Relaxed structures: amorphous Zr36Ir26Cu21Ta17

A learned potential made each cell by melting and quenching, and DFT then relaxed it at 0 K.

A cell of the glass, with its volume free (21 Cu, 26 Ir, 17 Ta and 36 Zr atoms), relaxed in r2SCAN:
100
Lattice="12.1356 0 0 0 12.1356 0 0 0 12.1356" pbc="T T T"
Ir 9.02 5.298 0.02
Zr 12.013 4.239 0.068
Zr 3.128 5.518 0.091
Zr 2.807 9.018 0.241
Ir 4.966 3.321 0.305
Zr 6.375 5.568 0.348
Zr 9.943 11.635 0.382
Ta 1.196 11.844 0.631
Zr 8.983 2.706 0.751
Zr 2.623 2.114 0.912
Cu 0 9.529 0.941
Ir 5.404 7.992 1.006
Ta 4.026 11.371 1.236
Zr 10.729 7.104 1.309
Ir 1.36 7.097 1.412
Zr 6.118 1.263 1.679
Cu 8.039 7.375 1.675
Cu 9.678 9.388 1.826
Zr 7.035 10.162 1.806
Zr 11.699 1.824 2.252
Ir 10.291 4.603 2.312
Cu 11.284 11.197 2.832
Ir 9.163 1.062 2.857
Zr 3.828 6.82 2.852
Zr 4.435 3.755 2.992
Zr 0.728 5.259 3.116
Ir 3.606 9.435 3.131
Ta 1.858 0.13 3.272
Cu 1.895 2.849 3.371
Cu 7.41 2.969 3.476
Zr 7.018 5.668 3.538
Zr 1.028 8.966 3.469
Cu 5.341 11.26 3.539
Ir 4.158 1.268 3.841
Ir 8.911 10.716 3.897
Ir 8.46 8.125 4.042
Ta 9.916 6.088 4.338
Ta 9.945 3.027 4.364
Zr 5.836 8.778 4.479
Zr 7.254 0.464 4.644
Ir 2.72 4.721 5
Ir 0.155 1.873 5.053
Ir 0.522 11.072 5.132
Ir 5.174 6.014 5.284
Ir 0.044 6.792 5.319
Zr 10.625 8.997 5.428
Zr 3.347 10.773 5.454
Zr 10.27 0.22 5.604
Zr 5.587 3.134 5.629
Ta 2.723 2.08 5.776
Ir 8.313 4.615 5.759
Zr 3.151 7.56 5.828
Ta 0.451 4.278 6.038
Cu 8.259 2.196 6.354
Zr 7.46 7.075 6.47
Cu 1.161 9.071 6.458
Cu 5.641 11.766 6.525
Zr 7.995 10.078 6.59
Cu 5.169 9.362 7.058
Ir 10.556 3.002 7.369
Cu 6.142 4.916 7.491
Zr 10.159 5.667 7.498
Cu 1.24 6.502 7.5
Zr 3.31 4.687 7.567
Ir 10.779 10.675 7.636
Cu 0.831 2.229 7.724
Zr 1.175 11.689 7.651
Ir 8.157 0.202 7.846
Cu 4.95 6.971 7.97
Ta 5.967 1.809 8.15
Ir 3.423 2.179 8.343
Cu 7.961 3.618 8.299
Cu 3.858 11.794 8.252
Ir 9.204 8.138 8.446
Zr 11.9 8.364 8.548
Cu 6.697 8.515 8.832
Ta 10.87 0.936 8.92
Zr 2.946 9.105 8.887
Zr 6.198 11.006 9.223
Zr 0.496 4.569 9.254
Ta 7.666 6.015 9.58
Ir 2.776 6.544 9.69
Ta 9.191 10.543 9.651
Zr 5.036 4.389 9.877
Ta 9.887 3.605 9.989
Ta 1.467 1.251 10.225
Ta 8.362 1.171 10.266
Ta 10.364 6.422 10.396
Zr 0.282 10.64 10.444
Ta 5.068 7.396 10.592
Ir 2.515 3.485 10.693
Cu 3.05 11.272 10.679
Zr 4.922 1.18 10.813
Cu 7.3 3.48 10.796
Ta 0.754 7.373 11.069
Ir 10.452 8.965 11.231
Zr 7.794 8.446 11.399
Cu 5.188 9.99 11.412
Ir 11.339 1.674 11.547
Ir 7.167 11.721 11.836

A cell of the glass, with its volume free (21 Cu, 26 Ir, 17 Ta and 36 Zr atoms), relaxed in r2SCAN:
100
Lattice="12.1038 0 0 0 12.1038 0 0 0 12.1038" pbc="T T T"
Ir 5.509 2.095 0.093
Zr 2.872 1.19 0.422
Cu 11.37 4.261 0.543
Ir 7.202 10.243 0.495
Ir 0.11 1.54 0.633
Ir 5.511 6.483 0.715
Zr 4.897 9.107 0.775
Cu 1.432 5.994 1.069
Zr 9.331 11.509 1.369
Ta 7.792 2.078 1.473
Zr 7.855 7.442 1.462
Ta 9.023 4.57 1.588
Ta 0.932 11.429 1.704
Ta 6.281 4.32 1.842
Ta 5.722 0.202 1.929
Ir 11.316 9.66 2.001
Zr 11.239 6.815 2.125
Ir 3.954 3.033 2.231
Zr 1.285 3.593 2.196
Cu 3.475 10.92 2.31
Zr 1.878 8.558 2.384
Zr 10.42 1.972 2.563
Zr 3.753 6.018 2.768
Ta 7.088 9.979 3.093
Ir 4.862 8.506 3.289
Cu 9.339 8.646 3.284
Ir 11.01 4.328 3.613
Zr 3.001 1.136 3.742
Cu 0.344 0.902 3.805
Ir 1.267 6.07 3.803
Ir 5.934 1.802 3.941
Cu 9.278 6.254 3.864
Ta 8.034 0.456 4.02
Ir 5.372 4.309 4.217
Zr 6.654 6.558 4.235
Zr 8.308 3.64 4.308
Cu 2.813 4.032 4.36
Ir 11.773 8.471 4.463
Zr 10.299 10.976 4.485
Ir 3.701 10.4 4.783
Zr 1.159 10.712 4.809
Ir 10.222 1.756 5.203
Ta 0.586 3.085 5.251
Zr 2.375 7.796 5.563
Ta 5.406 12.089 5.653
Zr 11.498 6.083 5.807
Zr 5.677 8.881 5.839
Zr 8.863 8.266 5.894
Ir 7.749 10.887 5.992
Ta 4.105 2.748 6.132
Ir 4.529 5.899 6.14
Cu 2.646 0.435 6.3
Cu 0.159 0.698 6.318
Cu 6.577 4.282 6.392
Ir 8.86 5.556 6.392
Zr 7.458 1.83 6.81
Ta 2.177 4.969 6.802
Zr 11.633 9.082 7.027
Zr 10.246 3.364 7.306
Zr 3.699 10.485 7.68
Zr 6.787 6.576 7.786
Zr 10.148 11.815 7.851
Cu 0.938 11.374 8.046
Ir 4.701 1.035 8.088
Zr 1.918 2.208 8.145
Ta 3.79 7.387 8.167
Ta 1.029 7.022 8.416
Ir 6.126 9.062 8.37
Cu 8.883 9.338 8.411
Cu 7.891 4.127 8.514
Zr 4.731 4.324 8.518
Cu 0.102 4.501 8.605
Zr 9.968 6.72 8.666
Zr 7.079 11.471 8.652
Ir 8.814 1.709 9.054
Cu 11.561 1.96 9.242
Ir 2.398 5.083 9.648
Ir 11.246 9.222 9.646
Cu 2.579 0.006 9.735
Ta 1.702 9.424 9.695
Ta 6.338 2.159 9.774
Cu 10.184 4.259 10.096
Ir 5.212 6.544 10.119
Cu 4.351 9.171 10.141
Cu 3.629 2.234 10.196
Ir 9.401 11.125 10.5
Zr 7.313 8.323 10.634
Zr 12.037 11.723 10.845
Ta 1.031 3.274 10.935
Zr 4.998 11.66 10.879
Zr 11.977 6.362 10.959
Zr 7.228 4.868 11.06
Zr 2.835 7.267 11.324
Cu 7.525 0.462 11.406
Zr 9.891 1.983 11.5
Ir 9.472 6.334 11.747
Zr 3.876 4.358 11.908
Ta 10.004 8.971 11.861
Ir 2.68 10.495 11.91
Cu 0.564 8.883 12.05

A cell of the glass, with its volume free (21 Cu, 26 Ir, 17 Ta and 36 Zr atoms), relaxed in r2SCAN:
100
Lattice="12.1138 0 0 0 12.1138 0 0 0 12.1138" pbc="T T T"
Ir 7.722 5.08 0.072
Cu 5.426 6.46 0.104
Cu 11.034 8.265 0.09
Zr 10.472 5.618 0.505
Ir 2.256 9.515 0.719
Ta 11.569 2.589 0.773
Zr 0.157 11.516 0.849
Ir 7.611 9.501 1.001
Cu 4.618 2.312 1.142
Cu 2.034 2.429 1.198
Zr 3.316 4.892 1.201
Ta 1.174 7.238 1.227
Zr 4.97 9.694 1.176
Cu 8.72 2.437 1.399
Cu 9.824 10.496 1.488
Zr 6.85 0.427 1.598
Zr 3.278 0.121 1.748
Ir 0.588 4.828 1.779
Cu 9.495 8.03 1.944
Cu 3.734 7.488 2.032
Zr 6.641 7.176 2.229
Zr 6.534 3.758 2.252
Cu 11.803 9.155 2.33
Cu 8.715 5.651 2.532
Cu 10.297 3.79 2.698
Zr 10.168 0.673 2.876
Ir 0.904 0.77 2.917
Cu 5.247 1.469 3.447
Ir 3.362 3.307 3.442
Cu 4.871 5.606 3.535
Zr 2.257 9.683 3.485
Zr 7.34 10.301 3.541
Zr 11.184 6.512 3.596
Ta 2.247 6.171 3.797
Ir 4.763 10.923 3.943
Ir 7.804 1.858 4.011
Zr 0.539 3.262 3.957
Ir 8.333 7.658 4.271
Ta 10.056 9.613 4.322
Ta 4.819 8.335 4.467
Zr 8.795 4.276 4.822
Zr 3.014 1.012 4.938
Ir 0.144 8.674 5.07
Ir 10.539 2.118 5.167
Zr 0.03 11.758 5.207
Zr 5.524 3.498 5.342
Ta 9.158 11.93 5.631
Ir 0.503 5.935 5.745
Zr 6.216 0.444 5.854
Ir 4.26 6.077 5.943
Ta 2.528 4.158 5.989
Ta 2.538 7.926 6.004
Zr 6.834 6.476 6.199
Ta 7.733 9.555 6.331
Ir 0.977 2.116 6.536
Zr 9.8 7.123 6.467
Cu 8.366 2.261 6.609
Zr 4.071 10.402 6.633
Cu 1.282 10.134 6.947
Zr 11.219 4.214 7.152
Ir 3.836 1.825 7.401
Ir 8.365 4.785 7.452
Zr 10.473 10.083 7.598
Ta 0.218 7.772 7.726
Zr 10.904 1.283 7.942
Ir 4.414 4.425 8.025
Ta 6.338 2.713 8.176
Ir 2.119 6.121 8.199
Zr 4.742 7.531 8.231
Zr 1.896 0.209 8.339
Ir 6.196 10.06 8.339
Zr 8.179 0.075 8.444
Cu 2.467 8.751 8.571
Ta 1.779 3.462 8.722
Ta 7.946 7.911 8.683
Ta 5.253 0.303 8.894
Ir 8.826 2.657 9.179
Ir 10.524 7.723 9.623
Zr 6.389 5.436 9.729
Ta 9.449 5.401 9.662
Ir 11.545 11.6 9.81
Ir 11.393 3.657 10.041
Zr 3.98 10.231 10.206
Cu 3.472 5.028 10.302
Zr 0.466 6.058 10.298
Ir 5.976 8.309 10.544
Zr 0.742 9.405 10.455
Ta 0.676 1.606 10.638
Zr 3.706 2.265 10.614
Cu 9.816 9.939 10.883
Zr 7.131 10.782 10.937
Zr 6.973 2.111 11.09
Zr 3.252 7.473 11.209
Ir 2.176 11.795 11.172
Zr 9.769 0.684 11.324
Cu 9.424 3.393 11.524
Cu 1.496 3.972 11.516
Ta 8.262 7.458 11.514
Ir 5.022 0.139 11.727
Cu 5.325 4.125 11.784

A cell of the glass, with its volume free (21 Cu, 26 Ir, 17 Ta and 36 Zr atoms), relaxed in r2SCAN:
100
Lattice="12.0897 0 0 0 12.0897 0 0 0 12.0897" pbc="T T T"
Ir 5.251 4.304 0.031
Zr 7.949 2.841 0.322
Ir 7.555 7.774 0.471
Zr 11.395 3.391 0.605
Zr 0.852 8.5 0.616
Zr 3.641 6.362 0.948
Cu 11.723 0.626 1.004
Cu 0.492 5.94 1.046
Zr 4.022 1.818 1.102
Zr 9.729 5.984 1.061
Zr 2.005 11.335 1.108
Zr 9.048 11.742 1.215
Cu 6.485 0.539 1.302
Cu 1.497 1.981 1.395
Cu 4.687 11.126 1.744
Ta 5.602 8.664 2.037
Zr 6.626 5.671 2.136
Cu 1.612 4.276 2.178
Ir 6.133 3.052 2.365
Ir 3.001 8.959 2.355
Ta 8.8 8.764 2.562
Zr 11.444 10.392 2.587
Ir 8.831 4.062 2.737
Ir 11.059 7.61 2.807
Ta 10.437 1.512 2.979
Cu 11.409 4.893 3.048
Ir 7.928 1.397 3.312
Ir 2.633 0.504 3.431
Zr 3.875 4.195 3.385
Ir 4.488 6.776 3.574
Zr 1.658 6.947 3.557
Ta 0.939 2.288 3.858
Zr 6.978 10.764 3.871
Cu 4.363 10.616 4.026
Zr 5.217 1.147 4.16
Ir 6.952 7.966 4.176
Ir 9.61 11.309 4.178
Zr 9.121 6.223 4.408
Zr 1.829 10.19 4.49
Cu 1.271 4.593 4.651
Zr 6.841 3.775 4.885
Zr 10.446 3.425 5.123
Zr 10.863 8.955 5.378
Ir 11.608 6.15 5.534
Zr 11.912 0.109 5.599
Cu 5.825 6.151 5.715
Ir 3.779 3.151 5.792
Zr 4.363 8.591 5.823
Zr 8.237 0.805 5.881
Cu 1.537 8.048 6.047
Ta 2.92 0.75 6.06
Zr 3.04 5.673 6.534
Ir 5.382 11.376 6.474
Zr 7.421 8.841 6.574
Ta 0.889 3.081 6.712
Cu 9.777 11.108 6.935
Cu 8.359 3.259 7.045
Cu 9.594 7.089 6.971
Ir 2.744 10.458 7.206
Ir 10.716 1.764 7.361
Zr 5.796 1.904 7.385
Cu 5.192 4.436 7.535
Ir 0.115 9.859 7.566
Zr 7.513 5.727 7.836
Ta 0.013 7.084 7.884
Zr 10.463 4.653 7.988
Ir 5.293 7.129 8.111
Ir 1.173 0.748 8.189
Ta 2.905 2.87 8.492
Zr 7.128 11.297 8.534
Zr 2.597 8.034 8.623
Zr 9.674 9.174 8.62
Ta 3.91 0.164 8.78
Ir 1.434 5.09 8.794
Ta 4.916 9.542 8.952
Zr 8.841 1.759 9.202
Ta 11.177 11.815 9.174
Ir 6.939 3.561 9.468
Ta 12.061 2.882 9.639
Cu 7.34 8.26 9.614
Ta 4.099 5.401 9.747
Cu 9.53 6.755 9.683
Zr 1.707 10.459 10.002
Ir 11.789 8.502 10.154
Ta 4.738 2.429 10.39
Ir 9.709 4.124 10.646
Cu 8.973 11.421 10.623
Ta 11.776 5.827 10.683
Cu 6.774 0.781 10.83
Ta 1.906 1.229 10.818
Zr 7.294 5.69 10.928
Ir 2.133 6.824 10.968
Ir 5.197 7.543 10.97
Cu 10.381 1.335 11.291
Ir 4.258 11.86 11.297
Zr 2.182 3.986 11.49
Cu 11.617 10.912 11.645
Zr 6.554 10.283 11.693
Zr 9.737 8.995 11.779
Ta 3.699 9.328 11.831

A cell of the glass, with its volume free (21 Cu, 26 Ir, 17 Ta and 36 Zr atoms), relaxed in r2SCAN:
100
Lattice="12.0895 0 0 0 12.0895 0 0 0 12.0895" pbc="T T T"
Ir 6.053 6.427 0.024
Ta 10.359 8.488 0.132
Ir 3.164 6.333 0.284
Ir 2.01 11.318 0.262
Ir 0.76 7.625 0.503
Zr 9.618 1.264 0.862
Zr 0.538 1.52 0.855
Ta 6.968 11.75 1.024
Zr 3.189 8.955 1.078
Cu 4.457 11.386 1.061
Cu 3.186 1.487 1.211
Zr 4.092 4.004 1.206
Ta 11.8 10.604 1.203
Ir 1.219 4.002 1.358
Cu 8.956 4.189 1.367
Cu 7.139 2.343 1.473
Zr 11.073 5.79 1.676
Ir 5.892 9.075 1.683
Ta 8.255 7.041 1.79
Ta 4.932 6.694 2.414
Zr 8.953 10.046 2.456
Ir 11.134 8.281 2.694
Zr 1.859 6.134 2.8
Zr 2.336 11.647 2.935
Ir 11.066 0.499 2.975
Zr 6.963 4.691 3.132
Ir 1.467 9.155 3.052
Ir 7.877 0.415 3.233
Zr 5.255 1.744 3.24
Cu 9.002 2.671 3.352
Cu 2.466 2.511 3.5
Zr 11.768 3.293 3.493
Ta 5.703 10.895 3.507
Cu 9.458 5.044 3.728
Ir 4.365 4.396 3.78
Ta 6.797 8.196 4.091
Ta 3.695 8.401 4.224
Ta 11.542 10.558 4.328
Ta 9.585 7.558 4.591
Ir 11.81 5.744 4.65
Ir 3.719 0.326 5.086
Ta 0.848 0.993 5.144
Ta 8.185 10.364 5.156
Zr 9.846 0.946 5.435
Ir 2.608 6.248 5.405
Zr 0.551 8.048 5.428
Cu 1.386 3.818 5.65
Zr 5.318 6.066 5.634
Ir 6.385 0.52 5.664
Zr 7.388 3.038 5.828
Ir 7.981 5.923 5.835
Zr 2.141 10.522 5.887
Ta 5.388 9.951 5.984
Zr 4.033 2.811 6.099
Zr 10.28 4.306 6.249
Cu 10.216 9.63 6.59
Ta 7.672 8.304 7.032
Cu 11.891 2.315 7.074
Ir 2.073 0.946 7.428
Zr 3.253 7.934 7.459
Zr 7.923 11.536 7.547
Ir 5.802 4.268 7.632
Zr 0.743 5.859 7.592
Ta 10.26 7.166 7.605
Cu 3.371 5.133 7.678
Ir 9.382 2.155 7.787
Zr 11.812 11.537 7.91
Zr 4.716 0.11 7.975
Ir 0.423 8.809 7.953
Cu 5.623 6.751 8.327
Zr 8.073 5.168 8.442
Ir 5.482 9.426 8.442
Cu 2.746 10.375 8.531
Ta 1.704 3.276 8.585
Zr 6.926 2.145 8.784
Ir 4.178 2.561 8.91
Cu 10.887 4.661 9.032
Zr 9.734 9.447 9.454
Ir 7.658 7.711 9.603
Cu 9.342 0.275 9.766
Ir 2.203 7.06 9.772
Zr 11.38 2.077 9.881
Cu 11.557 7.277 9.961
Zr 2.084 0.538 10.062
Zr 4.214 4.996 10.203
Zr 6.696 11.093 10.215
Cu 9.09 3.289 10.311
Zr 1.003 9.452 10.514
Zr 4.635 8.138 10.574
Cu 4.035 10.807 10.69
Ir 11.623 11.694 10.828
Zr 0.829 5.144 11.019
Ir 2.438 2.984 11.104
Zr 9.34 6.077 11.074
Cu 7.679 1.395 11.229
Zr 4.962 1.547 11.354
Zr 6.961 4.106 11.675
Cu 9.242 10.921 11.783
Ta 7.599 8.848 11.931
Cu 10.883 3.602 12.088

A cell of the glass, with its volume free (21 Cu, 26 Ir, 17 Ta and 36 Zr atoms), relaxed in r2SCAN:
100
Lattice="12.0986 0 0 0 12.0986 0 0 0 12.0986" pbc="T T T"
Zr 1.907 3.795 0.039
Ir 2.974 6.4 0.344
Zr 5.065 4.852 0.536
Cu 3.291 11.158 0.761
Zr 4.391 1.635 0.859
Zr 11.321 1.603 0.909
Zr 6.313 11.024 0.885
Zr 6.645 7.785 0.974
Cu 9.952 11.182 1.128
Ir 7.737 4.586 1.288
Ta 0.518 11.08 1.432
Zr 8.031 1.726 1.576
Ir 8.859 8.837 1.696
Ir 1.883 1.487 1.763
Zr 0.725 6.04 1.753
Ta 10.099 4.253 2.021
Ta 2.142 9.051 2.232
Cu 3.084 3.955 2.44
Ta 11.351 8.539 2.395
Cu 4.743 9.559 2.536
Ir 0.447 3.629 2.95
Cu 6.136 5.623 2.94
Ir 5.588 0.441 3.046
Zr 3.707 6.815 2.956
Ta 5.71 3.051 3.15
Ta 8.554 6.638 3.159
Ta 3.018 11.663 3.243
Ir 9.994 1.987 3.418
Zr 10.023 11.282 3.712
Zr 7.33 9.917 3.814
Cu 8.107 3.867 3.884
Cu 11.105 6.022 3.856
Zr 0.384 1.095 3.985
Cu 5.987 7.711 4.071
Ta 0.586 10.343 4.285
Cu 4.241 4.698 4.463
Ta 1.031 7.665 4.477
Zr 3.238 2.197 4.619
Ir 9.991 8.38 4.595
Zr 7.605 1.096 4.693
Ta 1.638 5.03 4.804
Ta 3.305 9.333 4.97
Zr 11.043 3.646 5.46
Ir 9.135 5.588 5.62
Ta 4.971 11.774 5.619
Zr 6.45 5.473 5.71
Ir 5.69 2.865 5.833
Ir 4.035 6.887 5.851
Ir 2.388 11.892 5.893
Cu 9.838 1.011 5.998
Ir 5.675 9.241 6.072
Cu 11.908 0.016 6.231
Ir 7.941 10.996 6.258
Cu 1.389 2.19 6.62
Zr 8.008 7.982 6.587
Ta 8.311 3.175 6.726
Zr 10.41 10.028 6.711
Zr 11.175 6.821 6.804
Ir 0.938 9.635 6.801
Zr 3.635 4.271 7.075
Zr 1.969 7.207 7.342
Ir 0.762 4.748 7.404
Ir 6.864 1.159 7.646
Cu 11.2 2.16 7.709
Zr 3.994 1.276 8.068
Ta 6.026 10.85 8.144
Ir 5.966 5.896 8.319
Zr 3.075 10.421 8.332
Zr 4.802 8.116 8.367
Zr 8.827 5.409 8.477
Zr 0.706 0.083 8.575
Cu 8.418 9.797 8.562
Zr 9.337 0.456 8.651
Ta 6.227 3.433 8.982
Cu 10.921 4.004 9.143
Zr 1.445 3.085 9.279
Ir 9.941 7.73 9.264
Zr 12.069 9.192 9.404
Zr 3.578 5.471 9.92
Ta 0.322 6.029 9.941
Ta 7.395 7.574 9.876
Ir 2.364 7.89 9.864
Cu 11.349 1.832 10.266
Zr 6.635 0.636 10.382
Ir 4.081 2.811 10.379
Ir 6.233 9.709 10.516
Cu 4.254 11.565 10.6
Ir 7.162 5.259 10.823
Zr 9.075 3.3 11.026
Ir 11.55 11.493 11.007
Zr 8.82 10.047 11.125
Cu 1.828 10.254 11.054
Zr 1.936 0.77 11.2
Ir 9.1 0.663 11.382
Cu 6.454 2.904 11.671
Zr 4.023 8.839 11.726
Ir 11.414 4.4 11.767
Zr 9.671 6.561 11.946
Cu 11.037 9.127 12.023
Cu 1 8.105 12.082
